Relaxed structures from a DFT study of Pt on W's site in W (Im-3m)

They can include metastable forms and reference structures, such as a clean host or a free molecule. Learned potentials proposed many of the starting structures, and made any amorphous part.

A periodic cell (PtW215), relaxed in r2SCAN:
216
Lattice="-9.507 9.507 9.507 9.507 -9.507 9.507 9.507 9.507 -9.507" pbc="T T T"
W 7.898 7.898 -7.898
W 6.332 6.332 -6.332
W 9.507 6.338 -6.338
W 6.338 9.507 -6.338
W 4.753 4.753 -4.753
W 7.923 4.754 -4.754
W 11.091 4.754 -4.754
W 4.754 7.923 -4.754
W 7.923 7.923 -4.751
W 4.754 11.091 -4.754
W 3.175 3.175 -3.175
W 6.339 3.168 -3.168
W 9.507 3.167 -3.167
W 12.675 3.168 -3.168
W 3.168 6.339 -3.168
W 6.339 6.339 -3.168
W 9.507 6.338 -3.169
W 3.167 9.507 -3.167
W 6.338 9.507 -3.169
W 3.168 12.675 -3.168
W 1.609 1.609 -1.609
W 4.756 1.584 -1.584
W 7.923 1.584 -1.584
W 11.091 1.584 -1.584
W 14.258 1.584 -1.584
W 1.584 4.756 -1.584
W 4.753 4.753 -1.584
W 7.922 4.753 -1.585
W 11.092 4.753 -1.585
W 1.584 7.923 -1.584
W 4.753 7.922 -1.585
W 7.923 7.923 -1.584
W 1.584 11.091 -1.584
W 4.753 11.092 -1.585
W 1.584 14.258 -1.584
Pt 0 0 0
W 3.125 0 0
W 6.325 0 0
W 9.507 0 0
W 12.689 0 0
W 15.889 0 0
W 0 3.125 0
W 3.169 3.169 0
W 6.338 3.169 0
W 9.507 3.169 0
W 12.676 3.169 0
W 0 6.325 0
W 3.169 6.338 0
W 6.339 6.339 0
W 9.507 6.338 0
W 0 9.507 0
W 3.169 9.507 0
W 6.338 9.507 0
W 0 12.689 0
W 3.169 12.676 0
W 0 15.889 0
W 1.609 -1.609 1.609
W 4.756 -1.584 1.584
W 7.923 -1.584 1.584
W 11.091 -1.584 1.584
W 14.258 -1.584 1.584
W -1.609 1.609 1.609
W 1.609 1.609 1.609
W 4.756 1.584 1.584
W 7.923 1.584 1.584
W 11.091 1.584 1.584
W 14.258 1.584 1.584
W -1.584 4.756 1.584
W 1.584 4.756 1.584
W 4.753 4.753 1.584
W 7.922 4.753 1.585
W 11.092 4.753 1.585
W -1.584 7.923 1.584
W 1.584 7.923 1.584
W 4.753 7.922 1.585
W 7.923 7.923 1.584
W -1.584 11.091 1.584
W 1.584 11.091 1.584
W 4.753 11.092 1.585
W -1.584 14.258 1.584
W 1.584 14.258 1.584
W 0 0 3.125
W 3.175 -3.175 3.175
W 6.339 -3.168 3.168
W 9.507 -3.167 3.167
W 12.675 -3.168 3.168
W 3.169 0 3.169
W 6.338 0 3.169
W 9.507 0 3.169
W 12.676 0 3.169
W -3.175 3.175 3.175
W 0 3.169 3.169
W 3.175 3.175 3.175
W 6.339 3.168 3.168
W 9.507 3.167 3.167
W 12.675 3.168 3.168
W -3.168 6.339 3.168
W 0 6.338 3.169
W 3.168 6.339 3.168
W 6.339 6.339 3.168
W 9.507 6.338 3.169
W -3.167 9.507 3.167
W 0 9.507 3.169
W 3.167 9.507 3.167
W 6.338 9.507 3.169
W -3.168 12.675 3.168
W 0 12.676 3.169
W 3.168 12.675 3.168
W 4.753 -4.753 4.753
W 7.923 -4.754 4.754
W 11.091 -4.754 4.754
W 1.584 -1.584 4.756
W 4.753 -1.584 4.753
W 7.922 -1.585 4.753
W 11.092 -1.585 4.753
W -1.584 1.584 4.756
W 1.584 1.584 4.756
W 4.753 1.584 4.753
W 7.922 1.585 4.753
W 11.092 1.585 4.753
W -4.753 4.753 4.753
W -1.584 4.753 4.753
W 1.584 4.753 4.753
W 4.753 4.753 4.753
W 7.923 4.754 4.754
W 11.091 4.754 4.754
W -4.754 7.923 4.754
W -1.585 7.922 4.753
W 1.585 7.922 4.753
W 4.754 7.923 4.754
W 7.923 7.923 4.751
W -4.754 11.091 4.754
W -1.585 11.092 4.753
W 1.585 11.092 4.753
W 4.754 11.091 4.754
W 6.332 -6.332 6.332
W 9.507 -6.338 6.338
W 3.168 -3.168 6.339
W 6.339 -3.168 6.339
W 9.507 -3.169 6.338
W 0 0 6.325
W 3.169 0 6.338
W 6.339 0 6.339
W 9.507 0 6.338
W -3.168 3.168 6.339
W 0 3.169 6.338
W 3.168 3.168 6.339
W 6.339 3.168 6.339
W 9.507 3.169 6.338
W -6.332 6.332 6.332
W -3.168 6.339 6.339
W 0 6.339 6.339
W 3.168 6.339 6.339
W 6.332 6.332 6.332
W 9.507 6.338 6.338
W -6.338 9.507 6.338
W -3.169 9.507 6.338
W 0 9.507 6.338
W 3.169 9.507 6.338
W 6.338 9.507 6.338
W 7.898 -7.898 7.898
W 4.754 -4.754 7.923
W 7.923 -4.751 7.923
W 1.584 -1.584 7.923
W 4.753 -1.585 7.922
W 7.923 -1.584 7.923
W -1.584 1.584 7.923
W 1.584 1.584 7.923
W 4.753 1.585 7.922
W 7.923 1.584 7.923
W -4.754 4.754 7.923
W -1.585 4.753 7.922
W 1.585 4.753 7.922
W 4.754 4.754 7.923
W 7.923 4.751 7.923
W -7.898 7.898 7.898
W -4.751 7.923 7.923
W -1.584 7.923 7.923
W 1.584 7.923 7.923
W 4.751 7.923 7.923
W 7.898 7.898 7.898
W 6.338 -6.338 9.507
W 3.167 -3.167 9.507
W 6.338 -3.169 9.507
W 0 0 9.507
W 3.169 0 9.507
W 6.338 0 9.507
W -3.167 3.167 9.507
W 0 3.169 9.507
W 3.167 3.167 9.507
W 6.338 3.169 9.507
W -6.338 6.338 9.507
W -3.169 6.338 9.507
W 0 6.338 9.507
W 3.169 6.338 9.507
W 6.338 6.338 9.507
W 4.754 -4.754 11.091
W 1.584 -1.584 11.091
W 4.753 -1.585 11.092
W -1.584 1.584 11.091
W 1.584 1.584 11.091
W 4.753 1.585 11.092
W -4.754 4.754 11.091
W -1.585 4.753 11.092
W 1.585 4.753 11.092
W 4.754 4.754 11.091
W 3.168 -3.168 12.675
W 0 0 12.689
W 3.169 0 12.676
W -3.168 3.168 12.675
W 0 3.169 12.676
W 3.168 3.168 12.675
W 1.584 -1.584 14.258
W -1.584 1.584 14.258
W 1.584 1.584 14.258
W 0 0 15.889
